Relaxed crystal structures

NbI2Cl2 (Immm), relaxed in rev-vdW-DF2:
{"group": "Immm", "cell": {"a": 7.57, "b": 8.159, "c": 9.678}, "sites": [["Nb", "4e", 0.2096, 0, 0], ["I", "4i", 0, 0, 0.2337], ["I", "4j", 0.5, 0, 0.1978], ["Cl", "8n", 0.2304, 0.285, 0]]}

NbSeI (F-43m), relaxed in rev-vdW-DF2:
{"group": "F-43m", "cell": {"a": 10.801}, "sites": [["Nb", "16e", 0.5982, 0.5982, 0.5982], ["Se", "16e", 0.3671, 0.3671, 0.3671], ["I", "16e", 0.8735, 0.8735, 0.8735]]}

Hg3ICl (I4mm), relaxed in rev-vdW-DF2:
{"group": "I4mm", "cell": {"a": 4.872, "c": 15.932}, "sites": [["Hg", "2a", 0, 0, 0], ["Hg", "2a", 0, 0, 0.1651], ["Hg", "2a", 0, 0, 0.8336], ["Cl", "2a", 0, 0, 0.3211], ["I", "2a", 0, 0, 0.6575]]}

Au4I3Cl (Cmm2), relaxed in rev-vdW-DF2:
{"group": "Cmm2", "cell": {"a": 6.108, "b": 6.02, "c": 13.251}, "sites": [["Au", "4d", 0.2466, 0, 0], ["Au", "4e", 0, 0.2484, 0.4756], ["Cl", "2a", 0, 0, 0.14], ["I", "2b", 0, 0.5, 0.3126], ["I", "2a", 0, 0, 0.6407], ["I", "2b", 0, 0.5, 0.8414]]}

Au2ICl (I41md), relaxed in rev-vdW-DF2:
{"group": "I4_1md", "cell": {"a": 7.158, "c": 9.217}, "sites": [["Au", "8b", 0, 0.2631, 0], ["I", "4a", 0, 0, 0.1884], ["Cl", "4a", 0, 0, 0.5746]]}

Au3I2Cl (Cmme), relaxed in rev-vdW-DF2:
{"group": "Cmme", "cell": {"a": 6.059, "b": 6.053, "c": 19.51}, "sites": [["Au", "4c", 0, 0, 0], ["Au", "8n", 0.248, 0.25, 0.3568], ["I", "4g", 0, 0.25, 0.1113], ["I", "4g", 0, 0.25, 0.7519], ["Cl", "4g", 0, 0.25, 0.4516]]}

Au4I3Cl (Cmm2), relaxed in rev-vdW-DF2:
{"group": "Cmm2", "cell": {"a": 5.866, "b": 6.148, "c": 13.644}, "sites": [["Au", "4d", 0.249, 0, 0], ["Au", "4d", 0.2488, 0, 0.4761], ["Cl", "2a", 0, 0, 0.1389], ["I", "2b", 0, 0.5, 0.3153], ["I", "2a", 0, 0, 0.6388], ["I", "2b", 0, 0.5, 0.8414]]}

Au4I3Cl (Imm2), relaxed in rev-vdW-DF2:
{"group": "Imm2", "cell": {"a": 7.293, "b": 7.417, "c": 9.599}, "sites": [["Au", "4d", 0, 0.2555, 0], ["Au", "4c", 0.2403, 0, 0.7829], ["I", "2a", 0, 0, 0.1809], ["I", "2a", 0, 0, 0.5853], ["I", "2b", 0, 0.5, 0.4649], ["Cl", "2b", 0, 0.5, 0.8449]]}

Au4I3Cl (Pmm2), relaxed in rev-vdW-DF2:
{"group": "Pmm2", "cell": {"a": 5.857, "b": 6.088, "c": 6.95}, "sites": [["Au", "2e", 0.2465, 0, 0], ["Au", "2f", 0.2478, 0.5, -0.0163], ["Cl", "1a", 0, 0, 0.2779], ["I", "1c", 0.5, 0, 0.6895], ["I", "1d", 0.5, 0.5, 0.2992], ["I", "1b", 0, 0.5, 0.6639]]}
